Relaxed structures: In0.25Ga0.75As/In0.25Al0.6875Ga0.0625As on In0.25Ga0.75As(001)

Each layer is strained to the substrate's lattice, and an alloy is one quasirandom cell.

Bulk In0.25Al0.6875Ga0.0625As, strained in its (001) plane (11 Al, 16 As, 1 Ga and 4 In atoms), relaxed in r2SCAN+rVV10:
32
Lattice="8.1459 0 0 0 8.1459 0 0 0 11.5439" pbc="T T T"
Al 4.089 4.089 0.703
In 8.126 4.087 0.701
Al 4.087 8.132 0.697
In 8.123 8.131 0.699
As 2.139 8.046 2.142
As 5.995 0.002 2.229
As 2.132 4.172 2.164
As 6.009 4.072 2.251
In 2.082 2.024 3.633
Al 6.061 2.023 3.634
Al 2.08 6.124 3.634
Al 6.064 6.124 3.633
As 0 6.208 4.966
As 8.048 1.94 5.051
As 4.072 6.11 5.099
As 4.172 2.038 5.184
Al 4.087 4.088 6.521
In 8.131 4.092 6.516
Al 4.088 8.132 6.52
Al 8.131 8.129 6.511
As 2.049 8.141 7.909
As 6.098 8.132 7.935
As 2.143 4.075 7.994
As 5.999 4.081 8.022
Ga 2.088 2.018 9.353
Al 6.065 2.017 9.354
Al 2.089 6.125 9.354
Al 6.066 6.125 9.355
As 8.142 6.109 10.622
As 0 2.037 10.65
As 4.08 2.026 10.845
As 4.089 6.121 10.822

A superlattice of the two layers (16 Al, 48 As, 18 Ga and 14 In atoms), relaxed in r2SCAN:
96
Lattice="8.1459 0 0 0 8.1459 0 0 0 34.6006" pbc="T T T"
Ga 4.125 4.089 0.741
Ga 8.083 4.091 0.678
Ga 4.14 8.126 0.741
In 8.086 8.123 0.675
As 2.016 4.073 1.987
As 2.12 -0.001 2.067
As 6.119 4.087 2.203
As 6.037 8.137 2.285
In 2.04 2.059 3.618
Ga 6.099 2.055 3.644
In 2.041 6.087 3.619
Ga 6.099 6.094 3.637
As 4.156 2.047 5.136
As 8.056 2.037 5.124
As 4.171 6.096 5.113
As 8.043 6.109 5.1
Ga 4.118 4.086 6.496
Ga 8.093 4.088 6.494
Ga 4.119 8.129 6.498
Ga 8.095 8.13 6.496
As 2.041 4.157 7.797
As 2.032 8.056 7.818
As 6.11 0.001 7.949
As 6.096 4.072 7.929
In 2.047 2.046 9.313
Ga 6.097 2.05 9.32
Ga 2.048 6.092 9.291
Ga 6.1 6.096 9.313
As 8.137 6.027 10.672
As 4.086 6.111 10.721
As 4.177 2.031 10.809
As 8.04 2.122 10.762
Ga 4.114 4.09 12.143
Ga 8.088 4.096 12.179
Ga 4.128 8.126 12.158
In 8.094 8.124 12.216
As 2.049 4.075 13.451
As 2.161 0.001 13.558
As 6.074 4.091 13.643
As 5.984 8.136 13.746
In 2.102 2.071 15.097
Ga 6.043 2.065 15.093
In 2.106 6.078 15.098
Ga 6.045 6.087 15.091
As 8.047 2.044 16.473
As 8.041 6.105 16.452
As 4.174 2.07 16.698
As 4.19 6.079 16.677
Al 4.131 8.134 18.028
In 8.081 8.134 18.05
Al 4.135 4.089 18.109
In 8.082 4.088 18.065
As 2.143 8.046 19.431
As 2.122 4.174 19.487
As 5.988 0.003 19.61
As 6.019 4.074 19.667
In 2.084 2.017 20.945
Al 2.082 6.132 20.947
Al 6.063 2.018 21.009
Al 6.067 6.132 21.007
As 0.016 6.214 22.299
As 8.065 1.938 22.386
As 4.058 6.113 22.432
As 4.156 2.038 22.52
Al 4.08 4.091 23.847
In 8.138 4.095 23.841
Al 4.081 8.132 23.846
Al 8.139 8.13 23.836
As 2.047 8.14 25.224
As 6.101 8.133 25.24
As 2.143 4.077 25.319
As 5.999 4.083 25.337
Ga 2.086 2.011 26.657
Al 6.067 2.012 26.658
Al 2.086 6.132 26.662
Al 6.068 6.133 26.661
As 8.143 6.114 27.924
As 0.002 2.03 27.95
As 4.077 2.006 28.137
As 4.085 6.142 28.113
Al 4.079 4.088 29.483
In 8.132 4.086 29.532
In 8.133 8.131 29.548
Al 4.08 8.132 29.564
As 5.979 4.072 31.014
As 2.157 4.171 30.964
As 2.13 8.048 31.023
As 6.009 0.001 31.074
Al 6.056 2.06 32.421
Al 6.061 6.086 32.42
In 2.096 2.058 32.477
Al 2.093 6.085 32.469
As 8.126 6.007 33.743
As 8.025 2.135 33.83
As 4.107 6.105 33.913
As 4.205 2.036 34
